Relaxed structures: amorphous Fe56P16Si16B12

A learned potential made each cell by melting and quenching, and DFT then relaxed it at 0 K.

A cell of the glass, with its volume free (12 B, 56 Fe, 16 P and 16 Si atoms), relaxed in r2SCAN:
100
Lattice="10.3725 0 0 0 10.3725 0 0 0 10.3725" pbc="T T T"
B 2.397 4.324 0.02
Si 3.257 2.26 0.069
P 10.357 9.203 0.17
Fe 3.827 5.913 0.311
Fe 2.06 8.006 0.602
Fe 7.89 9.893 0.64
Fe 1.342 0.899 0.658
B 0.589 6.607 0.831
Fe 5.337 2.222 0.895
P 7.184 3.469 1.065
Si 1.202 3.092 1.488
Fe 9.121 7.779 1.533
P 9.564 0.921 1.646
Si 4.241 4.088 1.609
P 6.629 8.103 1.645
Fe 7.358 5.764 1.715
Fe 5.641 10.23 1.755
Fe 2.083 5.229 1.855
Si 9.619 5.339 1.897
P 3.242 9.463 1.885
P 3.496 7.023 2.138
Fe 7.497 1.585 2.225
Fe 3.236 1.414 2.304
Fe 0.79 9.57 2.309
Fe 0.96 6.983 2.846
B 5.405 1.591 2.89
Fe 6.167 3.606 3.016
Si 9.138 2.721 3.229
Fe 4.85 8.495 3.175
Fe 8.625 9.771 3.241
Fe 2.633 3.451 3.45
Fe 0.752 1.43 3.522
Fe 0.318 4.272 3.548
B 10.07 8.407 3.548
B 4.512 0.203 3.62
Fe 9.073 6.66 3.918
Fe 2.563 9.962 4.014
P 4.5 4.38 4.128
P 7.246 5.298 4.057
Fe 6.393 0.061 4.247
Si 6.924 8.22 4.273
P 7.098 2.105 4.437
Fe 2.686 5.784 4.376
B 0.3 9.908 4.354
Fe 4.615 2.164 4.726
Fe 5.248 6.383 4.768
Si 3.401 7.99 4.807
P 2.443 1.735 4.964
B 10.217 2.704 4.978
Fe 1.109 8.017 5.044
Fe 9.072 0.887 5.217
Si 0.45 5.857 5.28
Si 9.234 8.594 5.548
Fe 1.474 3.798 5.635
Fe 8.998 4.405 5.628
Fe 6.445 3.83 5.679
Fe 4.156 0.058 5.936
Fe 7.467 6.648 5.857
Fe 1.32 0.033 6.192
B 3.855 6.583 6.265
Fe 3.88 4.415 6.363
Fe 6.422 1.027 6.452
Fe 7.222 9.118 6.653
P 5.553 7.509 6.791
Fe 2.052 6.092 6.968
Fe 3.007 8.496 7.028
Fe 2.685 2.057 7.114
Fe 0.011 2.529 7.062
P 4.842 2.454 7.128
Si 0.704 8.131 7.292
Si 8.221 2.056 7.415
Fe 9.592 10.279 7.425
B 2.085 3.964 7.567
Si 8.955 6.541 7.558
Si 5.794 4.842 7.654
Fe 0.216 4.893 7.804
Fe 8.026 4.376 7.888
B 3.174 10.366 7.893
B 0.967 1.042 8.089
Fe 5.211 9.312 8.143
Fe 4.206 6.438 8.346
Fe 6.817 6.811 8.442
Fe 7.5 0.211 8.655
Fe 6.385 2.541 8.877
Fe 3.874 3.939 8.861
Fe 1.374 9.58 8.898
B 2.437 1.044 9.014
Si 8.23 8.449 9.097
Fe 1.382 2.833 9.224
P 3.316 8.367 9.223
P 9.473 3.34 9.292
Si 1.947 6.074 9.354
Fe 10.314 7.284 9.374
Fe 9.639 1.04 9.614
P 5.845 0.437 9.98
Fe 6.203 4.787 9.957
Si 8.544 5.849 9.98
Fe 3.694 10.309 10.23
Fe 0.331 4.783 10.366
P 5.755 6.908 10.361

A cell of the glass, with its volume free (12 B, 56 Fe, 16 P and 16 Si atoms), relaxed in r2SCAN:
100
Lattice="10.3299 0 0 0 10.3299 0 0 0 10.3299" pbc="T T T"
B 9.038 0.579 0.072
P 6.757 5.504 0.051
B 8.371 2.135 0.279
Fe 5.411 8.877 0.263
Fe 6.387 2.957 0.398
Fe 8.239 8.975 0.68
Fe 2.589 1.347 0.955
Fe 0.11 1.897 1.087
Fe 4.93 5.109 1.24
P 1.113 8.455 1.299
Fe 3.114 9.171 1.44
Fe 4.995 0.803 1.529
P 4.378 2.976 1.504
Fe 2.345 3.925 1.509
Si 10.096 5.83 1.521
Fe 2.029 6.451 1.715
Si 4.263 7.229 1.659
Fe 6.583 7.266 1.778
B 6.502 9.65 1.802
Fe 7.797 5.021 1.933
B 8.627 7.261 1.892
Fe 7.853 0.855 1.952
P 8.422 2.972 2.103
Fe 1.075 10.294 2.638
P 1.317 2.594 2.944
Fe 6.211 3.091 2.948
B 9.383 10.098 2.874
Fe 10.171 8.11 3.032
P 3.346 0.224 3.111
Fe 5.027 8.887 3.08
Fe 10.046 4.201 3.16
Si 3.407 5.089 3.287
Si 6.009 5.535 3.338
Fe 7.767 8.826 3.281
Fe 9.694 1.723 3.495
Fe 3.612 2.455 3.587
Fe 2.622 7.907 3.653
Fe 6.076 0.56 3.784
P 0.918 6.01 3.767
Fe 8.655 6.276 3.801
B 8.128 0.365 3.992
Fe 1.806 1.286 4.722
B 9.125 3.307 4.77
Fe 7.482 4.467 4.938
B 8.674 8.033 4.946
B 4.436 8.181 4.883
Fe 9.816 9.882 4.895
P 5.516 2.404 4.977
Fe 4.763 4.544 5.037
Fe 6.511 7.227 5.002
B 5.701 9.316 5.07
Fe 7.763 1.855 5.205
Fe 2.427 5.837 5.35
Fe 3.697 10.104 5.278
Si 2.293 3.647 5.397
Fe 0.278 7.348 5.393
Si 1.587 9.229 5.535
P 9.959 1.641 5.658
Fe 0.033 4.781 5.698
P 4.338 6.616 5.886
Fe 7.506 9.521 5.887
Si 8.493 6.245 6.202
Fe 3.758 2.296 6.448
Fe 5.721 0.686 6.546
B 2.373 0.786 6.705
Si 6.291 5.469 6.806
Fe 1.077 2.44 6.947
Fe 6.145 3.174 6.905
Si 9.374 8.574 6.89
Fe 8.827 3.428 6.998
Fe 5.065 8.623 6.964
P 1.586 7.308 7.122
Si 3.823 4.403 7.296
B 3.934 0.356 7.437
Si 7.805 1.347 7.408
Si 0.549 0.223 7.669
Fe 2.485 9.287 7.696
Fe 10.021 6.384 7.894
Fe 3.428 6.614 7.874
Fe 7.333 7.559 7.997
P 0.271 4.206 8.05
P 6.528 9.722 8.283
Si 5.183 1.886 8.629
Fe 8.772 9.956 8.595
Si 7.247 3.7 8.73
Fe 2.561 1.424 8.753
Fe 9.859 1.94 8.933
Fe 5.37 5.105 8.856
P 5.154 7.396 8.909
P 9.646 8.082 9.277
Fe 1.577 7.599 9.522
Fe 3.688 3.386 9.69
Si 3.473 9.814 9.65
P 1.399 2.956 9.902
Fe 1.011 5.191 9.915
Si 3.289 5.745 10.014
Fe 0.784 10.037 10.041
Fe 6.841 0.58 10.149
Fe 9.046 4.102 10.101
Fe 8.601 6.535 10.294

A cell of the glass, with its volume free (12 B, 56 Fe, 16 P and 16 Si atoms), relaxed in r2SCAN:
100
Lattice="10.3324 0 0 0 10.3324 0 0 0 10.3324" pbc="T T T"
Fe 4.164 3.031 0.043
Fe 8.64 2.359 0.052
Si 7.466 10.062 0.116
Si 2.259 1.882 0.442
Fe 4.633 5.537 0.538
Fe 0.539 0.332 0.626
Fe 0.668 6.517 0.589
Fe 3.238 9.305 0.584
Fe 6.89 4.19 0.774
Si 2.266 4.457 0.797
P 9.201 4.488 1.092
Fe 0.499 3.068 1.246
Fe 7.441 7.971 1.349
Si 5.1 7.966 1.448
Fe 4.776 0.73 1.511
Fe 2.833 6.942 1.454
Fe 7.217 1.538 2.133
Si 5.298 2.882 2.075
Fe 1.27 8.807 2.139
Fe 8.832 9.776 2.102
Si 9.402 1.623 2.184
Si 9.608 7.455 2.262
P 2.889 0.273 2.456
Fe 2.959 2.659 2.541
P 5.948 5.09 2.726
Fe 8.134 5.563 2.72
Fe 0.539 5.334 2.759
Si 6.551 9.783 2.866
P 2.815 4.951 2.957
Fe 0.977 0.975 3.205
Fe 4.354 6.489 3.284
Fe 4.296 9.11 3.263
P 0.441 3.174 3.421
P 7.999 2.725 3.944
P 2.689 7.84 3.967
B 9.512 6.272 4.085
Si 6.066 7.674 4.092
Fe 8.253 8.008 4.115
Si 10.034 9.578 4.149
Fe 5.94 1.826 4.226
Fe 4.367 3.858 4.201
Fe 0.641 7.557 4.336
Fe 8.053 0.446 4.674
Fe 9.341 4.298 4.843
Fe 6.699 4.413 4.777
B 7.938 6.079 4.773
Fe 2.459 10.069 4.912
P 4.739 0.066 4.963
B 0.557 5.662 5.009
Fe 2.565 5.796 4.982
Fe 1.699 2.671 5.132
Si 4.867 5.77 5.639
Fe 3.848 2.032 5.712
Fe 4.194 8.03 5.758
Fe 0.346 0.404 5.942
B 5.521 3.14 5.936
B 7.921 5.121 6.236
Fe 6.736 6.976 6.221
B 5.808 1.263 6.273
Si 10.065 2.645 6.282
Fe 9.439 6.583 6.278
Fe 7.547 2.523 6.354
Fe 8.329 8.954 6.426
B 2.195 1.148 6.49
Si 0.553 8.425 6.461
Fe 3.505 4.267 6.834
Fe 1.069 4.719 6.797
Si 2.691 6.635 7.1
B 1.997 9.938 7.098
B 2.284 2.702 7.234
Fe 4.293 10.328 7.176
Si 8.953 0.828 7.282
Fe 6.219 4.539 7.266
P 5.741 8.676 7.373
Fe 9.012 4.145 7.692
Fe 5.073 2.377 7.942
Fe 6.82 0.396 7.978
Si 7.778 6.058 8.043
B 9.242 7.981 8.142
Fe 4.983 6.687 8.317
Fe 2.918 8.598 8.344
Fe 0.752 7.203 8.411
Fe 0.295 9.805 8.386
Fe 2.359 1.067 8.613
P 7.265 3.057 8.636
B 8.571 9.59 8.597
P 4.623 4.472 8.802
Fe 7.272 8.058 8.834
P 0.201 5.204 8.925
Fe 1.563 3.483 8.978
P 0.173 1.692 9.208
Fe 2.748 5.782 9.281
P 4.349 0.833 9.583
Fe 5.27 9.186 9.665
B 3.918 7.501 9.972
Fe 8.799 6.153 10.053
P 1.345 8.608 10.062
Fe 6.344 1.764 10.18
P 6.566 6.486 10.282
Fe 9.427 8.583 10.301

A cell of the glass, with its volume free (12 B, 56 Fe, 16 P and 16 Si atoms), relaxed in r2SCAN:
100
Lattice="10.3865 0 0 0 10.3865 0 0 0 10.3865" pbc="T T T"
Fe 9.121 6.169 0.134
Si 0.016 0.262 0.353
Fe 4.743 4.018 0.464
B 1.936 8.108 0.483
Fe 2.96 1.909 0.616
Fe 5.677 8.595 0.852
Fe 3.12 6.301 1.019
Fe 10.294 8.464 0.997
Fe 7.172 1.963 1.137
Fe 10.247 4.18 1.097
B 3.598 8.313 1.116
Si 0.865 6.372 1.208
Si 2.363 4.039 1.286
Si 5.594 6.073 1.279
B 6.342 0.147 1.608
P 4.914 2.037 1.6
Si 9.396 2.112 1.657
Si 7.856 7.628 1.68
Si 8.034 4.905 1.985
Fe 4.207 10.208 2.059
P 2.056 0.643 2.178
B 7.814 0.425 2.473
Fe 6.111 3.792 2.508
Fe 10.202 0.203 2.647
Fe 2.183 8.721 2.576
Fe 9.526 6.41 2.794
Fe 4.548 7.684 2.85
Fe 1.156 2.521 2.858
Fe 6.695 9.132 3.018
Fe 4.126 5.087 3.082
Fe 1.565 5.173 3.108
P 0.034 8.427 3.159
Si 9.942 4.128 3.426
Fe 6.633 6.419 3.368
Fe 5.813 1.298 3.523
Fe 8.229 2.076 3.76
B 8.418 9.974 3.833
P 2.833 6.806 3.954
Fe 3.125 1.148 4.247
P 2.573 3.511 4.202
Fe 7.947 4.539 4.349
Si 8.347 7.81 4.348
Si 4.597 9.599 4.269
B 6.571 3.133 4.424
B 5.887 4.781 4.423
P 0.283 1.251 4.465
B 5.969 7.982 4.588
Fe 4.64 3.145 4.859
Fe 0.932 7.39 4.902
Fe 4.766 6.332 5.229
Fe 10.027 9.486 5.194
Fe 6.698 10.168 5.259
Fe 9.813 5.626 5.436
B 4.898 1.128 5.46
Fe 9.815 3.068 5.58
Fe 7.132 6.367 5.778
Fe 8.809 0.943 5.959
Si 6.722 1.967 6.195
P 3.233 9.966 6.178
P 1.846 3.341 6.276
Fe 1.237 0.829 6.379
B 8.41 4.518 6.371
Si 2.901 7.177 6.416
Fe 5.114 8.461 6.443
Fe 6.34 4.241 6.46
Fe 9.222 7.709 6.612
Fe 3.437 1.759 6.818
P 4.234 3.879 6.934
P 7.906 9.56 6.992
Fe 1.296 8.835 7.052
P 0.7 6.383 7.181
Fe 5.288 0.291 7.506
Fe 2.546 5.094 7.51
Fe 0.104 4.064 7.597
P 9.985 1.765 7.656
Si 6.996 7.471 7.748
Fe 4.779 6.454 7.759
Fe 8.023 3.166 7.959
Fe 8.624 5.661 8.136
Fe 9.806 9.86 8.205
Fe 5.569 2.568 8.404
Si 6.138 4.911 8.834
Fe 2.703 7.51 8.924
Fe 1.367 0.846 8.959
P 3.583 1.371 8.974
Fe 0.084 7.573 8.966
Si 4.991 8.529 8.959
Fe 7.083 9.506 8.977
P 7.276 1.319 9.364
P 3.522 5.337 9.426
B 9.562 4.279 9.524
Fe 1.029 5.379 9.452
B 1.219 9.177 9.585
Fe 9.355 2.142 9.74
Si 1.149 3.033 9.845
Fe 6.882 6.943 9.916
P 8.657 8.465 9.951
Fe 3.203 9.727 10.125
Fe 5.332 0.597 10.205
Fe 7.647 4.061 10.319
